Relaxed surfaces of VInO4 (Pnc2)

Miller indices refer to the conventional cell with roughly a = 5.0 Å, b = 4.8 Å, c = 5.6 Å. A slab's termination, or an adsorbate's site, needn't be the most stable one. Unless it was free, the lattice is the bulk crystal's, which may come from another functional.

A (001) slab (4 In, 16 O and 4 V atoms), relaxed in r2SCAN with the first 12 atoms held:
24
Lattice="4.6653 0 0 0 4.9829 0 0 0 24.9499" pbc="T T F"
O 1.216 0.747 10.219
O 3.449 4.236 10.219
In 0 2.491 10.554
V 2.333 0 11.262
O 3.259 1.469 11.791
O 1.407 3.514 11.791
O 1.117 0.747 13.159
O 3.549 4.236 13.159
In 2.333 2.491 13.494
V 0 0 14.202
O 3.739 1.469 14.73
O 0.926 3.514 14.73
O 1.11 0.826 7.281
O 3.555 4.157 7.281
In 2.333 2.491 7.862
V 0 0 8.286
O 3.749 1.455 8.838
O 0.916 3.527 8.838
O 1.192 0.893 15.881
O 3.473 4.09 15.881
In 0 2.491 16.548
V 2.333 0 16.841
O 3.264 1.178 17.651
O 1.401 3.805 17.651

A (111) slab (8 In, 32 O and 8 V atoms), relaxed in r2SCAN with the first 21 atoms held:
48
Lattice="6.826 0 0 3.1885 6.794 0 0 0 26.789" pbc="T T F"
O 9.729 6.747 11.111
In 1.819 0.09 11.542
In 3.413 3.487 11.542
O 7.112 6.441 11.637
V 5.232 0.702 11.897
V 6.826 4.099 11.897
O 5.121 4.721 11.878
O 8.531 4.393 12.445
O 6.608 2.532 12.521
O 3.855 2.154 13.174
O 5.671 0.318 13.615
O 1.604 0.295 13.655
O 6.54 5.039 14.058
In 7.05 1.78 14.489
In 8.645 5.177 14.489
O 3.923 4.734 14.584
V 3.637 2.392 14.844
O 1.932 3.014 14.825
V 5.232 5.789 14.844
O 5.342 2.686 15.392
O 3.42 0.825 15.468
O 3.957 5.248 7.227
O 7.87 3.621 7.833
O 3.219 1.878 8.045
O 8.528 6.393 8.415
O 7.261 1.207 8.515
V 3.528 5.746 8.665
In 5.192 1.612 8.754
V 1.765 2.381 8.806
In 6.921 5.225 8.762
O 5.186 6.102 9.396
O 3.099 4.291 9.524
O 7.014 3.784 10.236
O 2.089 1.994 10.534
O 4.809 2.026 10.704
O 0.639 0.396 16.018
O 5.687 5.425 16.544
O 8.387 5.529 16.469
In 5.4 3.44 17.403
O 7.469 3.14 17.475
O 3.338 3.457 17.531
In 3.841 0.123 17.645
V 0.487 0.596 17.757
V 8.649 4.384 17.769
O 5.576 1.343 18.003
O 2.068 0.961 18.349
O 3.436 5.901 18.347
O 7.821 5.279 18.95

A (112) slab (10 In, 40 O and 10 V atoms), relaxed in r2SCAN with the first 30 atoms held:
60
Lattice="6.826 0 0 -0.4489 8.9974 0 0 0 27.7269" pbc="T T F"
O 2.033 1.538 11.546
O 4.793 1.503 11.576
O 0.218 3.418 11.73
O 3.474 7.971 11.683
In 1.37 8.421 11.738
O 4.894 5.771 11.775
V 4.783 8.883 12.273
In 3.413 2.633 12.85
V 0 3.095 13.386
O 6.608 1.41 13.463
O 2.903 5.854 13.51
O 5.121 3.689 13.572
O 1.155 7.922 13.802
O 5.222 7.957 13.771
O 0.286 5.393 13.908
O 3.855 0.84 13.956
O 1.705 3.193 14.001
In 5.007 5.843 13.963
V 1.594 6.305 14.499
In 0.224 0.055 15.075
V 3.637 0.517 15.611
O 6.54 3.276 15.736
O 2.971 7.83 15.688
O 1.932 1.111 15.797
O 4.793 5.344 16.027
O 2.033 5.379 15.997
O 3.923 2.815 16.133
O 5.342 0.615 16.226
In 1.819 3.265 16.188
O 0.218 7.259 16.181
O 0.256 8.367 7.213
O 5.231 0.034 8.569
V -0.124 8.382 8.739
O 6.185 6.778 9.142
O 3.1 2.346 9.163
In 3.435 7.752 9.23
O 0.338 1.468 9.338
O 0.909 3.983 9.435
O 1.535 8.419 9.545
In 5.093 1.831 9.582
O 3.447 5.794 9.602
V 1.625 2.54 10.049
In -0.192 5.334 10.644
O 2.896 3.944 11.27
V 3.16 5.593 11.294
O 1.502 6.3 11.347
O 6.068 8.503 11.256
V 5.273 3.691 16.768
In 3.42 6.613 17.369
O 6.539 5.168 17.805
V 0.032 6.769 17.841
O 3.465 0.478 17.866
O 1.885 2.88 18.206
O 5.43 2.864 18.236
O 5.136 7.423 18.29
In 5.464 0.694 18.357
O 1.65 6.859 18.461
O 0.603 0.332 18.605
V 2.107 1.271 18.785
O 2.581 1.344 20.299
